Relaxed surfaces of Ba3AlO (Pm-3m)

Miller indices refer to the conventional cell with roughly a = 5.5 Å. A slab's termination, or an adsorbate's site, needn't be the most stable one. Unless it was free, the lattice is the bulk crystal's, which may come from another functional.

A (211) slab (5 Al, 15 Ba and 5 O atoms, net moment 0.7 μB), relaxed in r2SCAN:
25
Lattice="7.7405 0 0 0 9.4801 0 0 0 26.9724" pbc="T T F"
Ba 7.597 9.336 7.484
Ba 3.7 2.596 9.151
O 7.567 7.793 9.216
Al 7.569 2.996 9.306
Ba 1.74 6.255 9.932
Ba 5.635 6.269 9.902
O 3.699 4.516 10.959
Ba 7.559 9.425 11.291
Al 3.693 9.29 11.48
Ba 1.752 3.178 12.361
Ba 5.649 3.189 12.357
O 7.568 1.58 13.486
Ba 3.704 6.32 13.486
Al 7.572 6.32 13.486
Ba 1.752 9.462 14.611
Ba 5.649 9.451 14.615
Al 3.693 3.35 15.493
Ba 7.559 3.215 15.682
O 3.699 8.124 16.013
Ba 1.74 6.385 17.04
Ba 5.635 6.371 17.07
Al 7.569 0.164 17.666
Ba 3.7 0.564 17.821
O 7.567 4.847 17.756
Ba 7.597 3.304 19.489

A (110) slab (3 Al, 9 Ba and 3 O atoms, net moment 1.7 μB), relaxed in r2SCAN:
15
Lattice="5.4734 0 0 0 7.7405 0 0 0 27.4107" pbc="T T F"
Ba 2.737 2.321 8.287
Ba 0 7.525 9.689
O 2.737 0.334 9.794
Al 0 3.607 10.14
Ba 2.737 5.677 11.649
Ba 2.737 1.766 11.918
Ba 0 3.953 13.705
O 2.737 3.988 13.705
Al 0 7.65 13.705
Ba 2.737 1.766 15.493
Ba 2.737 5.677 15.762
Al 0 3.607 17.271
O 2.737 0.334 17.617
Ba 0 7.525 17.721
Ba 2.737 2.321 19.124

A (100) slab (2 Al, 6 Ba and 2 O atoms, net moment 1.6 μB), relaxed in r2SCAN with the first 5 atoms held:
10
Lattice="5.4734 0 0 0 5.4734 0 0 0 24.01" pbc="T T F"
Ba 2.737 0 10.637
Ba 0 2.737 10.637
O 2.737 2.737 10.637
Al 0 0 13.373
Ba 2.737 2.737 13.373
Ba 2.737 2.737 7.844
Al 0 0 8.302
O 2.737 2.737 15.942
Ba 2.737 0 16.138
Ba 0 2.737 16.138

A (221) slab (12 Al, 36 Ba and 12 O atoms, net moment 5.5 μB), relaxed in r2SCAN with the first 26 atoms held:
60
Lattice="12.2388 0 0 -4.8955 14.6865 0 0 0 26.7467" pbc="T T F"
Ba 0 2.04 11.549
O 6.119 2.04 11.549
Ba -1.224 5.711 11.549
Ba -2.448 9.383 11.549
O 3.672 9.383 11.549
Ba -3.672 13.055 11.549
Ba 8.567 2.856 12.461
Al 7.343 6.527 12.461
Ba 6.119 10.199 12.461
Al 4.896 13.871 12.461
Ba 6.119 0 13.373
O -1.224 3.672 13.373
Ba 4.896 3.672 13.373
Ba 3.672 7.343 13.373
O -3.672 11.015 13.373
Ba 2.448 11.015 13.373
Al 2.448 0.816 14.286
Ba 1.224 4.488 14.286
Al 0 8.159 14.286
Ba -1.224 11.831 14.286
Ba 11.015 1.632 15.198
O 3.672 5.303 15.198
Ba 9.791 5.303 15.198
Ba 8.567 8.975 15.198
O 1.224 12.647 15.198
Ba 7.343 12.647 15.198
Ba -2.105 12.808 8.23
Ba 0.579 5.457 8.283
Ba 9.305 7.254 8.341
Ba 6.453 14.65 8.327
O 4.287 13.698 8.482
Al 9.827 3.428 9.144
Al 7.513 10.419 9.15
Ba 4.025 11.536 9.358
Ba 7.488 0.348 9.5
O -0.813 7.278 9.502
O -3.322 14.564 9.533
Ba 6.223 3.997 9.866
Ba 4.876 7.809 9.89
Ba 3.572 1.264 10.464
Ba 1.142 8.765 10.469
Al 2.664 4.948 10.892
Al 0.059 12.308 10.883
Al 7.242 2.453 15.845
Al 4.686 9.725 15.895
Ba 6.145 6.211 16.235
Ba 3.667 13.661 16.262
Ba 2.389 6.839 16.864
Ba 1.206 10.69 16.856
O 6.111 13.654 17.177
Ba 3.593 3.16 17.265
O 8.572 6.334 17.252
Ba -0.304 14.206 17.344
Al -0.092 4.218 17.611
Al -2.489 11.233 17.592
O 3.071 1.061 18.26
Ba 0.778 0.482 18.368
Ba -1.982 7.621 18.401
Ba 8.62 4.058 18.505
Ba 6.134 11.532 18.489

A (210) slab (10 Al, 30 Ba and 10 O atoms, net moment 5.2 μB), relaxed in r2SCAN with the first 14 atoms held:
50
Lattice="10.9467 0 0 0 12.2388 0 0 0 28.0388" pbc="T T F"
Al 0 2.448 12.796
Al 5.473 2.448 12.796
Ba 2.737 8.567 12.796
Ba 8.21 8.567 12.796
Ba 2.737 0 14.019
Ba 8.21 0 14.019
Ba 0 6.119 14.019
O 2.737 6.119 14.019
Ba 5.473 6.119 14.019
O 8.21 6.119 14.019
Ba 2.737 3.672 15.243
Ba 8.21 3.672 15.243
Al 0 9.791 15.243
Al 5.473 9.791 15.243
Ba 2.697 6.076 8.174
Al 10.905 0.036 8.453
Ba 10.484 3.72 8.742
Ba 5.725 3.986 9.01
Ba 8.394 9.439 9.15
O 3 3.939 9.188
Ba 2.643 9.939 9.201
O 8.185 3.531 9.417
Ba 2.709 1.523 10.168
Ba 8.133 1.173 10.351
Al 0.165 7.355 10.44
Al 5.296 7.431 10.419
O 8.19 10.836 11.408
Ba 8.292 5.011 11.529
O 2.75 11.027 11.485
Ba 2.712 4.851 11.647
Ba 5.459 10.971 11.658
Ba 0.01 11.089 11.688
Ba 5.483 1.15 16.351
Ba 10.932 1.268 16.381
Ba 8.185 7.388 16.392
Ba 2.819 7.227 16.51
O 8.223 1.212 16.554
O 2.717 1.403 16.63
Al 10.769 4.808 17.62
Al 5.638 4.884 17.599
Ba 2.66 11.066 17.688
Ba 8.182 10.716 17.871
O 2.712 8.707 18.622
Ba 8.116 2.299 18.838
Ba 2.92 2.8 18.889
O 8.474 8.3 18.851
Ba 0.251 8.253 19.029
Ba 5.011 8.519 19.297
Al 5.431 12.203 19.585
Ba 8.17 6.163 19.865

A (310) slab (12 Al, 36 Ba and 12 O atoms, net moment 3 μB), relaxed in r2SCAN with the first 24 atoms held:
60
Lattice="10.9467 0 0 0 17.3083 0 0 0 26.185" pbc="T T F"
Ba 2.737 4.327 11.362
Ba 8.21 4.327 11.362
Ba 2.737 12.981 11.362
Ba 8.21 12.981 11.362
Al 0 1.731 12.227
Al 5.473 1.731 12.227
Ba 0 10.385 12.227
O 2.737 10.385 12.227
Ba 5.473 10.385 12.227
O 8.21 10.385 12.227
Ba 2.737 7.789 13.092
Ba 8.21 7.789 13.092
Ba 2.737 16.443 13.092
Ba 8.21 16.443 13.092
Ba 0 5.192 13.958
O 2.737 5.192 13.958
Ba 5.473 5.192 13.958
O 8.21 5.192 13.958
Al 0 13.847 13.958
Al 5.473 13.847 13.958
Ba 2.737 2.596 14.823
Ba 8.21 2.596 14.823
Ba 2.737 11.25 14.823
Ba 8.21 11.25 14.823
Ba 2.737 14.366 7.925
Ba 2.737 5.875 8.049
Ba 5.778 3.626 8.682
Ba 10.642 3.626 8.682
O 2.737 3.621 8.837
O 8.21 3.176 9.05
Al 0.113 12.122 9.261
Al 5.361 12.122 9.261
Ba 8.21 0.692 9.485
Ba 2.737 1.032 9.495
Ba 8.21 9.459 9.539
Ba 2.737 9.656 9.623
O 2.737 15.556 10.101
Al 0.143 6.876 10.531
Al 5.33 6.876 10.531
Ba 5.531 15.524 10.501
Ba 10.889 15.524 10.501
O 8.21 15.662 10.746
O 2.737 17.224 15.439
Ba 0.058 0.053 15.684
Ba 5.415 0.053 15.684
Al 5.617 8.701 15.654
Al 10.803 8.701 15.654
O 8.21 0.022 16.084
Ba 8.21 5.921 16.562
Ba 2.737 6.119 16.646
Ba 8.21 14.545 16.69
Ba 2.737 14.885 16.7
Al 5.586 3.456 16.924
Al 10.834 3.456 16.924
O 2.737 12.401 17.135
O 8.21 11.956 17.348
Ba 0.305 11.951 17.503
Ba 5.169 11.951 17.503
Ba 8.21 9.703 18.136
Ba 8.21 1.211 18.26
